Relaxed point defects in Tm2CO2N2 (P-3m1)

Each is one defect in a periodic cell, named by the atoms that it adds and removes. Nearby atoms may have rearranged, and its site needn't be the most stable one. Unless it was free, the lattice is the bulk crystal's, which may come from another functional.

O in place of one C atom (C8N18O19Tm18, charge -3, atomic moments summing to 0.8 μB), loosely relaxed in r2SCAN:
63
Lattice="5.443 -3.1425 -8.0835 0 6.285 -8.0835 5.443 3.1425 8.0835" pbc="T T T"
N 5.581 3.075 -14.788
O 5.445 1.014 -12.953
O 3.634 4.184 -12.972
O 7.27 4.196 -12.955
Tm 3.662 4.168 -10.75
Tm 5.437 1.055 -10.744
Tm 7.242 4.182 -10.745
N 5.446 3.137 -9.305
C 3.59 0.084 -8.087
C 1.841 3.103 -8.087
C 5.446 3.136 -8.075
C 3.671 6.273 -8.085
C 7.155 6.271 -8.086
N 7.29 0.007 -6.872
N 3.552 0.116 -6.861
N 1.821 3.108 -6.858
N 9.083 3.103 -6.874
N 3.658 6.288 -6.856
N 7.104 6.29 -6.861
N 5.448 3.135 -6.848
Tm 5.443 -1.128 -5.611
Tm 9.153 5.274 -5.625
Tm 1.759 5.265 -5.54
Tm 3.615 2.076 -5.42
Tm 7.289 2.074 -5.416
Tm 5.444 5.249 -5.422
O 1.792 1.026 -4.859
O 5.457 1.015 -4.922
O 9.101 1.024 -4.864
O 3.61 4.191 -4.902
O 7.292 4.191 -4.923
O 5.446 7.353 -4.858
O 5.445 -1.069 -3.266
O 9.089 5.241 -3.265
O 3.669 2.1 -3.225
O 7.24 2.099 -3.223
O 1.804 5.236 -3.25
O 5.457 5.189 -3.226
Tm 5.455 1.021 -2.68
Tm 3.633 4.183 -2.672
Tm 7.285 4.182 -2.682
Tm 1.686 0.94 -2.517
Tm 9.25 0.934 -2.464
Tm 5.459 7.488 -2.52
N 3.691 -0.028 -1.229
N 7.203 -0.032 -1.229
N 5.451 3.132 -1.239
N 1.839 3.19 -1.244
N 9.069 3.195 -1.23
N 3.595 6.23 -1.245
N 7.308 6.235 -1.231
C 5.448 3.133 -0.011
C 1.843 3.167 -0.018
C 3.619 6.238 -0.02
O 9.929 0.515 0.873
N 5.445 3.135 1.218
Tm 7.263 2.087 2.635
Tm 3.63 2.089 2.656
Tm 5.442 5.226 2.657
O 3.55 2.036 4.838
O 7.36 2.026 4.809
O 5.451 5.32 4.843
N 5.489 3.109 6.479

N in place of one O atom (C9N19O17Tm18, charge -1), relaxed in r2SCAN:
63
Lattice="5.443 -3.1425 -8.0835 0 6.285 -8.0835 5.443 3.1425 8.0835" pbc="T T T"
N 5.447 3.106 -14.943
O 5.45 1.038 -12.959
O 3.592 4.163 -12.997
O 7.308 4.165 -12.997
Tm 5.443 1.052 -10.711
Tm 3.658 4.206 -10.729
Tm 7.232 4.202 -10.729
N 5.445 3.067 -9.302
C 5.446 3.117 -8.078
N 3.603 0.016 -6.86
N 7.292 0.016 -6.859
N 1.817 3.14 -6.857
N 9.077 3.14 -6.858
N 5.448 3.169 -6.848
N 3.657 6.269 -6.848
N 7.238 6.268 -6.848
Tm 3.631 2.099 -5.468
Tm 7.263 2.1 -5.468
Tm 1.821 5.234 -5.467
Tm 5.446 5.235 -5.474
Tm 9.075 5.231 -5.467
Tm 5.447 -1.048 -5.4
O 1.813 1.049 -4.879
O 5.449 1.097 -4.914
O 9.081 1.05 -4.877
O 3.635 4.189 -4.877
O 7.261 4.191 -4.878
O 5.452 7.328 -4.876
N 5.446 -1.05 -3.227
O 3.619 2.101 -3.226
O 7.271 2.1 -3.227
O 1.815 5.221 -3.225
O 5.447 5.239 -3.232
O 9.072 5.225 -3.225
Tm 1.821 1.043 -2.629
Tm 5.446 1.016 -2.645
Tm 9.074 1.047 -2.629
Tm 3.633 4.19 -2.632
Tm 7.26 4.187 -2.632
Tm 5.444 7.333 -2.633
N 3.568 0.036 -1.218
N 7.324 0.037 -1.219
N 1.814 3.141 -1.234
N 9.075 3.142 -1.234
N 5.446 3.179 -1.23
N 3.662 6.267 -1.231
N 7.228 6.265 -1.23
C 3.611 0.011 0.007
C 7.282 0.011 0.006
C 1.831 3.149 -0.004
C 9.062 3.149 -0.004
C 5.446 3.161 -0.003
C 3.649 6.274 -0.004
C 7.244 6.274 -0.004
C 5.446 9.411 -0.004
N 5.447 3.143 1.227
Tm 3.642 2.093 2.618
Tm 7.256 2.093 2.615
Tm 5.444 5.235 2.624
O 3.64 2.104 4.86
O 7.245 2.101 4.858
O 5.447 5.239 4.867
N 5.444 3.144 6.85

N in place of one Tm atom (C9N19O18Tm17, charge +2), loosely relaxed in r2SCAN:
63
Lattice="5.443 -3.1425 -8.0835 0 6.285 -8.0835 5.443 3.1425 8.0835" pbc="T T T"
N 5.428 2.76 -15.064
O 5.428 1.03 -12.877
O 7.265 4.188 -12.835
Tm 5.445 1.027 -10.686
Tm 7.35 4.128 -10.7
Tm 3.497 4.094 -10.312
N 5.461 3.214 -9.242
C 5.458 3.069 -8.017
C 3.625 6.287 -8.032
C 7.326 6.307 -8.021
N 3.152 0.275 -7.06
N 7.575 0.201 -6.982
N 9.086 3.134 -6.856
N 5.44 2.938 -6.793
N 1.755 3.129 -6.815
N 3.615 6.292 -6.814
N 7.431 6.387 -6.796
Tm 3.51 2.12 -5.563
Tm 7.353 2.064 -5.553
Tm 9.152 5.171 -5.551
Tm 5.433 5.237 -5.458
Tm 1.756 5.321 -5.441
O 4.241 -1.619 -5.156
O 5.331 0.282 -5.144
O 3.595 4.18 -4.906
O 7.309 4.165 -4.939
O 5.439 7.358 -4.909
O 1.794 1.063 -4.815
O 9.073 1.07 -4.795
N 4.972 -0.778 -4.614
O 5.265 -0.954 -3.338
O 3.828 1.988 -3.345
O 7.075 2.003 -3.321
O 5.458 5.231 -3.28
O 9.054 5.44 -3.321
O 1.822 5.207 -3.166
Tm 3.642 4.158 -2.674
Tm 7.27 4.179 -2.735
Tm 5.472 7.344 -2.678
Tm 1.845 1.02 -2.624
Tm 9.1 1.054 -2.604
Tm 5.456 1.206 -2.235
N 9.014 3.173 -1.384
N 1.907 3.05 -1.328
N 7.203 -0.053 -1.162
N 3.652 -0.014 -1.186
N 5.457 3.223 -1.189
N 7.187 6.228 -1.187
N 3.676 6.257 -1.234
C 8.816 3.289 -0.162
C 2.009 3.188 -0.098
C 5.5 9.231 -0.097
C 5.441 3.222 0.047
C 7.183 6.243 0.05
C 3.662 6.265 -0.008
N 5.423 3.198 1.265
Tm 7.174 2.188 2.524
Tm 3.533 2.104 2.643
Tm 5.423 5.243 2.669
O 7.452 1.966 4.737
O 3.647 2.099 4.919
O 5.464 5.231 4.894
N 5.566 3.106 6.757

N in place of one Tm atom (C9N19O18Tm17, charge -2), loosely relaxed in r2SCAN:
63
Lattice="5.443 -3.1425 -8.0835 0 6.285 -8.0835 5.443 3.1425 8.0835" pbc="T T T"
N 5.443 2.718 -15.032
O 7.424 4.105 -12.955
O 5.462 1.019 -12.892
Tm 3.595 4.194 -10.791
Tm 7.262 4.222 -10.844
Tm 5.46 1.029 -10.669
N 5.448 3.273 -9.334
C 1.831 3.132 -8.082
C 5.453 3.163 -8.107
C 7.209 6.247 -8.136
N 3.276 0.228 -6.943
N 7.622 0.196 -6.946
N 5.458 3.048 -6.88
N 1.838 3.107 -6.856
N 9.082 3.089 -6.868
N 3.694 6.246 -6.891
N 7.213 6.221 -6.912
Tm 7.318 2.057 -5.477
Tm 5.464 5.239 -5.461
Tm 9.106 5.205 -5.473
Tm 1.792 5.256 -5.476
Tm 3.62 2.032 -5.428
O 3.643 4.187 -4.892
O 7.266 4.168 -4.881
O 5.459 7.339 -4.885
O 5.553 0.982 -4.808
O 1.788 1.095 -4.802
O 9.107 1.077 -4.812
O 8.801 7.12 -4.801
N 4.795 -0.27 -4.605
O 5.434 -0.925 -3.337
O 7.257 2.104 -3.201
O 3.646 2.151 -3.2
O 1.815 5.237 -3.192
O 5.454 5.256 -3.223
O 9.101 5.188 -3.149
Tm 1.819 1.075 -2.597
Tm 5.424 1.121 -2.566
Tm 9.086 1.066 -2.589
Tm 3.629 4.213 -2.643
Tm 7.279 4.186 -2.633
Tm 5.448 7.366 -2.634
N 3.648 0.026 -1.262
N 7.207 -0.003 -1.284
N 9.085 3.119 -1.268
N 1.821 3.154 -1.279
N 5.449 3.178 -1.214
N 3.636 6.306 -1.241
N 7.263 6.3 -1.23
C 1.991 3.241 -0.055
C 5.441 9.25 -0.053
C 3.671 -0.009 -0.032
C 5.456 3.183 0.02
C 8.913 3.239 -0.049
C 3.636 6.269 -0.012
N 5.462 3.184 1.242
Tm 3.617 2.115 2.616
Tm 7.32 2.126 2.642
Tm 5.459 5.246 2.65
O 3.653 2.12 4.884
O 7.23 2.135 4.909
O 5.444 5.246 4.897
N 5.439 3.188 6.812

N in place of one Tm atom (C9N19O18Tm17, charge +1, atomic moments summing to 0.9 μB), loosely relaxed in r2SCAN:
63
Lattice="5.443 -3.1425 -8.0835 0 6.285 -8.0835 5.443 3.1425 8.0835" pbc="T T T"
N 5.445 2.762 -15.056
O 5.436 1.029 -12.903
O 7.356 4.131 -12.868
Tm 5.43 1.031 -10.697
Tm 7.35 4.136 -10.727
Tm 3.545 4.151 -10.472
N 5.421 3.186 -9.255
C 3.644 6.276 -8.061
C 5.435 3.053 -8.031
N 3.172 0.262 -7.068
N 7.584 0.186 -6.973
N 9.079 3.137 -6.852
N 5.443 2.935 -6.804
N 1.786 3.109 -6.839
N 3.66 6.266 -6.842
N 7.433 6.387 -6.803
Tm 7.336 2.047 -5.555
Tm 9.155 5.192 -5.555
Tm 3.533 2.074 -5.534
Tm 5.44 5.234 -5.458
Tm 1.786 5.283 -5.46
O 7.302 4.166 -4.951
O 4.035 -1.565 -4.911
O 5.182 0.426 -4.91
O 3.619 4.166 -4.907
O 5.461 7.346 -4.909
O 1.783 1.067 -4.817
O 9.082 1.063 -4.822
N 5.099 -0.852 -4.602
O 3.731 2.047 -3.282
O 7.101 2.027 -3.337
O 5.456 5.233 -3.261
O 9.048 5.405 -3.337
O 5.409 -1.031 -3.236
O 1.815 5.2 -3.175
Tm 3.635 4.16 -2.661
Tm 7.27 4.179 -2.732
Tm 5.467 7.347 -2.662
Tm 1.809 1.044 -2.605
Tm 9.083 1.06 -2.616
Tm 5.433 1.138 -2.391
N 9.009 3.175 -1.397
N 1.847 3.086 -1.316
N 3.637 -0.005 -1.213
N 7.207 -0.003 -1.171
N 5.464 3.159 -1.213
N 3.668 6.261 -1.229
N 7.25 6.256 -1.212
C 8.819 3.286 -0.172
C 1.985 3.2 -0.089
C 5.477 9.248 -0.087
C 5.462 3.177 0.022
C 7.234 6.249 0.022
C 3.654 6.269 -0.003
C 7.328 0.05 0.053
N 5.456 3.181 1.244
Tm 3.576 2.095 2.627
Tm 7.226 2.19 2.551
Tm 5.428 5.243 2.646
O 7.35 2.023 4.801
O 3.657 2.109 4.909
O 5.445 5.238 4.879
N 5.505 3.142 6.768

N in place of one C atom (C8N19O18Tm18, charge +1), relaxed in r2SCAN:
63
Lattice="5.443 -3.1425 -8.0835 0 6.285 -8.0835 5.443 3.1425 8.0835" pbc="T T T"
N 5.444 3.141 -14.991
O 5.447 1.061 -12.956
O 3.643 4.18 -12.958
O 7.246 4.18 -12.957
Tm 5.439 1.043 -10.696
Tm 3.627 4.195 -10.696
Tm 7.261 4.19 -10.697
N 5.443 3.142 -9.324
C 3.643 -0.023 -8.083
C 5.444 3.141 -8.095
C 1.802 3.165 -8.083
C 9.084 3.166 -8.083
C 3.602 6.284 -8.083
C 7.284 6.283 -8.084
N 3.653 -0.019 -6.853
N 7.235 -0.02 -6.854
N 5.445 3.141 -6.865
N 1.812 3.171 -6.853
N 9.077 3.171 -6.853
N 3.602 6.273 -6.852
N 7.286 6.272 -6.853
Tm 3.642 2.101 -5.489
Tm 7.246 2.102 -5.487
Tm 5.442 5.221 -5.49
Tm 5.443 -0.997 -5.403
Tm 1.86 5.211 -5.402
Tm 9.03 5.209 -5.404
O 1.828 1.054 -4.894
O 5.445 1.059 -4.857
O 9.061 1.053 -4.895
O 3.641 4.182 -4.857
O 7.248 4.183 -4.857
O 5.447 7.316 -4.892
O 5.443 -1.034 -3.191
O 3.644 2.107 -3.23
O 7.239 2.104 -3.229
O 1.823 5.229 -3.19
O 5.444 5.218 -3.232
O 9.056 5.234 -3.191
Tm 1.862 1.072 -2.679
Tm 9.024 1.079 -2.682
Tm 5.44 7.276 -2.677
Tm 5.442 1.058 -2.597
Tm 3.64 4.186 -2.597
Tm 7.248 4.182 -2.597
N 3.601 0.01 -1.229
N 7.284 0.01 -1.23
N 1.808 3.114 -1.23
N 5.442 3.142 -1.219
N 9.076 3.114 -1.23
N 3.649 6.305 -1.229
N 7.235 6.303 -1.23
N 0 -0.001 0
C 1.801 3.119 0
C 5.443 3.142 0.011
N 5.444 3.141 1.239
Tm 3.627 2.092 2.611
Tm 7.261 2.094 2.609
Tm 5.442 5.24 2.609
O 3.642 2.108 4.873
O 7.239 2.102 4.87
O 5.443 5.22 4.87
N 5.442 3.143 6.907

Tm in place of one O atom (C9N18O17Tm19, charge +1), loosely relaxed in r2SCAN:
63
Lattice="5.443 -3.1425 -8.0835 0 6.285 -8.0835 5.443 3.1425 8.0835" pbc="T T T"
N 5.491 3.113 -14.992
O 5.422 1.04 -13.016
O 3.69 4.223 -13.045
O 7.185 4.252 -12.943
Tm 3.555 4.149 -10.856
Tm 5.431 1.019 -10.787
Tm 7.348 4.188 -10.749
N 5.428 3.038 -9.325
Tm 5.556 5.215 -8.353
C 3.67 0.089 -8.137
C 5.411 2.86 -8.093
C 9.028 3.131 -8.1
C 1.875 3.178 -8.101
C 0.053 6.26 -8.136
N 7.276 0.019 -6.913
N 3.688 0.108 -6.91
N 5.43 3.092 -6.88
N 9.032 3.114 -6.869
N 1.853 3.167 -6.873
N 7.061 6.12 -6.916
N 3.595 6.308 -6.878
Tm 5.452 -1.046 -5.695
Tm 3.608 2.082 -5.471
Tm 1.788 5.235 -5.462
Tm 9.032 5.223 -5.549
Tm 7.275 2.071 -5.435
Tm 5.485 5.266 -5.276
O 1.799 1.019 -4.954
O 9.051 1.047 -4.855
O 3.644 4.203 -4.881
O 5.423 7.358 -4.874
O 5.456 0.954 -4.844
O 7.257 4.152 -4.846
O 3.61 2.089 -3.257
O 9.064 5.238 -3.301
O 7.265 2.105 -3.192
O 1.805 5.241 -3.249
O 5.46 5.25 -3.119
Tm 1.788 1.031 -2.72
Tm 5.453 1.118 -2.677
Tm 3.609 4.187 -2.622
Tm 7.291 4.187 -2.601
Tm 5.468 7.366 -2.62
Tm 9.035 1.033 -2.533
N 1.815 3.136 -1.288
N 5.405 3.113 -1.259
N 9.112 3.227 -1.28
N 7.255 -0.128 -1.218
N 3.604 0.019 -1.247
N 3.594 6.282 -1.245
N 7.337 6.329 -1.25
C 1.827 3.151 -0.061
C 3.455 0.106 -0.014
C 7.51 0.432 0.023
C 5.394 3.117 -0.03
N 5.381 3.132 1.199
Tm 7.247 2.034 2.434
Tm 3.618 2.133 2.638
Tm 5.415 5.219 2.583
O 7.266 2.088 4.775
O 5.431 5.213 4.828
O 3.658 2.107 4.862
N 5.504 3.127 6.804

Tm in place of one O atom (C9N18O17Tm19, charge +3), loosely relaxed in r2SCAN:
63
Lattice="5.443 -3.1425 -8.0835 0 6.285 -8.0835 5.443 3.1425 8.0835" pbc="T T T"
N 5.446 3.098 -15.009
O 5.442 1.043 -12.992
O 3.764 4.265 -12.93
O 7.129 4.266 -12.932
Tm 5.444 1.017 -10.768
Tm 3.516 4.123 -10.776
Tm 7.371 4.121 -10.776
N 5.432 3.102 -9.354
Tm 5.456 5.23 -8.302
C 5.43 2.89 -8.117
C 1.868 3.171 -8.093
C 9.017 3.173 -8.092
N 3.592 0.021 -6.927
N 7.297 0.02 -6.926
N 1.855 3.164 -6.865
N 5.438 3.161 -6.907
N 9.031 3.166 -6.864
N 3.642 6.277 -6.904
N 7.237 6.279 -6.908
Tm 5.44 -1.047 -5.833
Tm 3.608 2.073 -5.466
Tm 7.281 2.072 -5.47
Tm 1.787 5.225 -5.47
Tm 9.1 5.23 -5.473
Tm 5.438 5.236 -5.214
O 5.446 0.89 -4.85
O 1.811 1.05 -4.91
O 9.075 1.049 -4.909
O 3.621 4.184 -4.865
O 7.264 4.186 -4.865
O 5.445 7.333 -4.862
O 3.624 2.099 -3.252
O 7.26 2.104 -3.256
O 1.818 5.229 -3.253
O 9.062 5.226 -3.256
O 5.445 5.242 -3.083
Tm 1.791 1.059 -2.689
Tm 9.098 1.059 -2.688
Tm 5.442 1.177 -2.693
Tm 3.608 4.174 -2.594
Tm 7.276 4.175 -2.588
Tm 5.443 7.365 -2.588
N 3.6 0.016 -1.267
N 7.287 0.03 -1.272
N 1.804 3.134 -1.299
N 9.081 3.138 -1.3
N 5.444 3.068 -1.241
N 3.562 6.323 -1.24
N 7.323 6.321 -1.242
C 1.835 3.152 -0.074
C 9.052 3.154 -0.074
C 3.424 0.118 -0.032
C 7.469 0.137 -0.035
C 5.445 3.082 -0.009
N 5.445 3.097 1.22
Tm 3.628 2.129 2.614
Tm 7.265 2.124 2.615
Tm 5.44 5.238 2.553
O 3.632 2.091 4.83
O 7.251 2.091 4.831
O 5.443 5.234 4.798
N 5.445 3.156 6.785
C 5.446 3.12 8.011

Tm in place of one O atom (C9N18O17Tm19, charge -1), loosely relaxed in r2SCAN:
63
Lattice="5.443 -3.1425 -8.0835 0 6.285 -8.0835 5.443 3.1425 8.0835" pbc="T T T"
N 5.447 3.165 -14.973
O 5.44 1.06 -13.055
O 3.746 4.325 -12.905
O 7.151 4.327 -12.924
Tm 5.442 1.001 -10.848
Tm 3.512 4.162 -10.8
Tm 7.404 4.171 -10.829
N 5.381 2.437 -9.111
Tm 5.455 4.748 -8.699
C 7.266 0.07 -8.15
C 5.406 2.525 -7.889
C 3.87 6.039 -7.854
C 7.047 6.049 -7.86
N 3.686 0.161 -6.925
N 7.213 0.166 -6.924
N 1.84 3.165 -6.912
N 9.049 3.169 -6.91
N 5.448 3.021 -6.757
N 3.284 6.605 -6.836
N 7.622 6.626 -6.844
Tm 5.441 -1 -5.679
Tm 5.437 5.406 -5.646
Tm 1.845 5.323 -5.544
Tm 9.034 5.322 -5.547
Tm 3.639 2.109 -5.417
Tm 7.245 2.112 -5.421
O 7.218 4.227 -4.958
O 5.448 7.44 -4.966
O 1.831 1.107 -4.878
O 9.058 1.11 -4.886
O 3.658 4.228 -4.949
O 5.442 0.924 -4.753
O 1.826 5.248 -3.285
O 9.049 5.241 -3.296
O 5.437 5.312 -3.29
O 3.655 2.114 -3.203
O 7.231 2.114 -3.21
Tm 3.657 4.228 -2.7
Tm 7.22 4.227 -2.708
Tm 5.447 7.375 -2.704
Tm 1.851 1.047 -2.596
Tm 9.036 1.048 -2.596
Tm 5.443 1.082 -2.53
N 1.862 3.125 -1.287
N 9.008 3.116 -1.287
N 5.437 3.204 -1.283
N 3.638 6.285 -1.286
N 7.237 6.278 -1.288
N 3.726 -0.127 -1.118
N 7.182 -0.118 -1.125
C 5.443 3.219 -0.054
C 9.061 3.205 -0.067
C 3.619 6.301 -0.052
C 7.262 6.294 -0.054
N 5.449 3.24 1.174
Tm 3.594 2.144 2.522
Tm 7.302 2.145 2.528
Tm 5.446 5.249 2.597
O 3.661 2.145 4.806
O 7.246 2.134 4.819
O 5.442 5.195 4.861
N 5.444 3.129 6.824
C 5.445 3.144 8.051

Tm in place of one O atom (C9N18O17Tm19, charge +4, atomic moments summing to 0.8 μB), loosely relaxed in r2SCAN:
63
Lattice="5.443 -3.1425 -8.0835 0 6.285 -8.0835 5.443 3.1425 8.0835" pbc="T T T"
N 5.444 3.093 -14.998
O 5.445 1.044 -12.985
O 3.784 4.277 -12.892
O 7.106 4.276 -12.899
Tm 5.44 1.007 -10.77
Tm 3.479 4.102 -10.76
Tm 7.409 4.101 -10.767
N 5.441 3.205 -9.398
C 5.437 2.896 -8.181
Tm 5.455 5.228 -8.235
C 1.86 3.168 -8.087
C 9.022 3.17 -8.085
N 5.439 3.044 -6.958
N 3.551 6.33 -6.958
N 7.339 6.336 -6.958
N 3.588 0.023 -6.914
N 7.3 0.023 -6.915
N 1.855 3.164 -6.86
N 9.029 3.166 -6.859
Tm 5.442 -1.048 -5.851
Tm 3.604 2.068 -5.469
Tm 7.28 2.07 -5.47
Tm 1.782 5.228 -5.473
Tm 9.106 5.228 -5.472
Tm 5.438 5.238 -5.162
O 1.813 1.049 -4.899
O 9.075 1.049 -4.901
O 3.636 4.191 -4.879
O 7.248 4.197 -4.883
O 5.448 7.324 -4.879
O 5.443 0.867 -4.811
O 3.618 2.115 -3.244
O 7.266 2.115 -3.25
O 1.825 5.22 -3.249
O 9.055 5.221 -3.249
O 5.443 5.239 -3.079
Tm 1.776 1.066 -2.688
Tm 9.107 1.068 -2.688
Tm 5.444 1.225 -2.68
Tm 3.598 4.174 -2.561
Tm 7.287 4.169 -2.561
Tm 5.438 7.369 -2.561
N 3.698 -0.04 -1.314
N 7.201 -0.031 -1.314
N 1.794 3.13 -1.289
N 9.089 3.132 -1.287
N 5.442 3.082 -1.236
N 3.572 6.316 -1.235
N 7.308 6.314 -1.237
C 3.434 0.112 -0.097
C 7.466 0.127 -0.097
C 1.832 3.151 -0.062
C 9.054 3.152 -0.061
C 5.443 3.089 -0.003
N 5.443 3.095 1.224
Tm 5.443 5.235 2.54
Tm 3.621 2.128 2.613
Tm 7.268 2.131 2.613
O 3.647 2.093 4.835
O 7.235 2.089 4.838
O 5.441 5.24 4.791
N 5.443 3.165 6.796
C 5.443 3.122 8.022

Tm in place of one N atom (C9N17O18Tm19, charge -4), relaxed in r2SCAN:
63
Lattice="5.443 -3.1425 -8.0835 0 6.285 -8.0835 5.443 3.1425 8.0835" pbc="T T T"
O 5.436 1.201 -13.151
O 7.253 4.215 -12.956
O 3.636 4.219 -12.938
Tm 5.441 1.05 -10.726
Tm 3.609 4.13 -10.664
Tm 7.279 4.124 -10.678
N 5.434 3.003 -9.282
C 5.437 3.076 -8.059
C 3.656 6.285 -8.005
C 7.242 6.279 -8.006
C 5.48 -2.359 -7.926
N 9.136 3.339 -7.009
N 1.737 3.352 -6.991
N 3.494 0.095 -6.886
N 7.403 0.104 -6.893
N 5.441 3.152 -6.832
N 3.761 6.296 -6.777
N 7.152 6.293 -6.776
Tm 5.45 -1.262 -6.031
Tm 3.613 2.044 -5.456
Tm 7.274 2.055 -5.46
Tm 5.445 5.235 -5.374
Tm 1.972 5.268 -5.427
Tm 8.917 5.273 -5.404
O 5.449 0.982 -4.931
O 1.764 1.055 -4.853
O 9.121 1.061 -4.87
O 3.677 4.134 -4.827
O 7.21 4.14 -4.824
O 5.45 7.321 -4.796
O 1.777 5.177 -3.282
O 9.1 5.179 -3.265
O 3.611 2.01 -3.199
O 7.268 2.018 -3.195
O 5.44 5.174 -3.138
O 5.441 -1.123 -2.983
Tm 5.44 0.96 -2.698
Tm 3.6 4.161 -2.556
Tm 1.711 1.003 -2.471
Tm 9.164 1.002 -2.498
Tm 7.28 4.162 -2.537
Tm 5.445 7.241 -2.326
N 1.783 3.126 -1.255
N 3.309 5.976 -1.291
N 7.55 5.98 -1.272
N 5.435 3.054 -1.194
N 9.097 3.105 -1.25
N 3.592 0.004 -1.142
N 7.3 -0.006 -1.143
C 3.873 6.574 -0.28
C 7.022 6.613 -0.261
C 5.442 3.086 0.032
C 9.057 3.13 -0.021
C 1.841 3.155 -0.028
Tm 5.421 7.932 0.604
N 5.448 3.115 1.261
Tm 5.448 5.281 2.555
Tm 3.654 2.099 2.708
Tm 7.24 2.103 2.717
O 5.446 5.319 4.792
O 3.643 2.075 4.93
O 7.241 2.083 4.948
N 5.392 3.294 6.96

Tm in place of one N atom (C9N17O18Tm19, charge +3, atomic moments summing to 0.7 μB), loosely relaxed in r2SCAN:
63
Lattice="5.443 -3.1425 -8.0835 0 6.285 -8.0835 5.443 3.1425 8.0835" pbc="T T T"
O 3.654 4.192 -12.988
O 7.23 4.197 -12.989
Tm 3.664 4.222 -10.733
Tm 7.223 4.219 -10.729
Tm 5.439 1.076 -10.39
N 5.441 3.198 -9.264
C 2.048 3.039 -8.163
C 8.84 3.033 -8.16
C 3.599 6.255 -8.075
C 7.286 6.254 -8.076
C 3.593 0.031 -8.03
C 7.291 0.029 -8.027
C 5.442 3.176 -8.031
C 5.444 -2.83 -7.814
N 1.97 3.096 -6.932
N 8.922 3.088 -6.929
N 7.276 0.048 -6.801
N 3.609 0.052 -6.804
N 5.443 3.141 -6.806
N 3.589 6.255 -6.844
N 7.297 6.254 -6.845
Tm 5.434 -0.983 -5.501
Tm 5.443 5.223 -5.504
Tm 3.658 2.074 -5.407
Tm 7.225 2.079 -5.409
Tm 1.95 5.273 -5.362
Tm 8.939 5.277 -5.362
O 5.45 7.349 -4.975
O 5.447 1.04 -4.821
O 1.815 1.078 -4.814
O 9.069 1.075 -4.81
O 3.66 4.174 -4.821
O 7.231 4.175 -4.82
O 5.445 -1.032 -3.227
O 3.636 2.092 -3.166
O 7.245 2.088 -3.167
O 1.725 5.188 -3.214
O 9.154 5.191 -3.215
O 5.444 5.257 -3.234
Tm 5.439 7.345 -2.856
Tm 5.44 1.035 -2.556
Tm 1.851 1.077 -2.585
Tm 9.035 1.078 -2.578
Tm 3.644 4.17 -2.608
Tm 7.243 4.167 -2.606
N 3.63 6.306 -1.276
N 7.256 6.305 -1.279
N 3.603 -0.028 -1.221
N 7.279 -0.028 -1.222
N 1.857 3.162 -1.173
N 5.442 3.208 -1.207
N 9.025 3.163 -1.175
C 5.442 3.23 0.022
Tm 5.443 7.337 0.327
N 5.442 3.254 1.255
O 5.445 7.428 2.519
Tm 3.616 2.139 2.581
Tm 7.278 2.145 2.579
Tm 5.442 5.168 2.754
O 3.625 2.12 4.856
O 7.253 2.117 4.856
O 5.441 5.351 4.924
N 5.443 3.043 7.178

Tm in place of one N atom (C9N17O18Tm19, charge +1, atomic moments summing to 0.7 μB), loosely relaxed in r2SCAN:
63
Lattice="5.443 -3.1425 -8.0835 0 6.285 -8.0835 5.443 3.1425 8.0835" pbc="T T T"
O 5.451 1.138 -13.453
O 3.656 4.209 -13.019
O 7.233 4.212 -13.02
Tm 3.669 4.209 -10.749
Tm 7.215 4.205 -10.749
Tm 5.44 1.082 -10.527
N 5.439 3.15 -9.271
C 2 3.04 -8.137
C 8.885 3.04 -8.135
C 3.646 6.252 -8.061
C 7.238 6.253 -8.061
C 5.442 3.152 -8.038
C 5.445 -2.802 -7.732
N 1.928 3.102 -6.906
N 8.965 3.108 -6.903
N 3.539 0.094 -6.838
N 7.35 0.097 -6.838
N 5.445 3.147 -6.812
N 3.678 6.271 -6.831
N 7.212 6.269 -6.832
Tm 5.44 -1.083 -5.731
Tm 5.442 5.239 -5.46
Tm 3.652 2.053 -5.389
Tm 7.237 2.061 -5.393
Tm 1.942 5.3 -5.425
Tm 8.954 5.293 -5.422
O 5.45 0.984 -4.884
O 5.452 7.368 -4.916
O 1.796 1.069 -4.792
O 9.089 1.069 -4.79
O 3.656 4.165 -4.832
O 7.233 4.169 -4.83
O 5.443 -1.058 -3.219
O 3.627 2.068 -3.156
O 7.252 2.064 -3.156
O 1.753 5.211 -3.242
O 9.127 5.214 -3.24
O 5.439 5.273 -3.2
Tm 5.437 7.391 -2.748
Tm 5.435 1 -2.614
Tm 3.636 4.165 -2.621
Tm 7.247 4.167 -2.621
Tm 1.788 1.036 -2.497
Tm 9.097 1.034 -2.494
N 3.562 6.261 -1.27
N 7.316 6.267 -1.271
N 3.624 -0.045 -1.205
N 7.256 -0.042 -1.206
N 1.842 3.197 -1.207
N 5.441 3.191 -1.207
N 9.038 3.2 -1.207
C 1.872 3.211 0.02
C 5.442 3.211 0.021
C 9.014 3.21 0.021
Tm 5.441 7.521 0.371
N 5.443 3.231 1.253
Tm 3.625 2.138 2.61
Tm 7.27 2.145 2.608
Tm 5.443 5.198 2.739
O 3.596 2.108 4.864
O 7.28 2.105 4.862
O 5.439 5.333 4.926
N 5.44 3.014 7.111
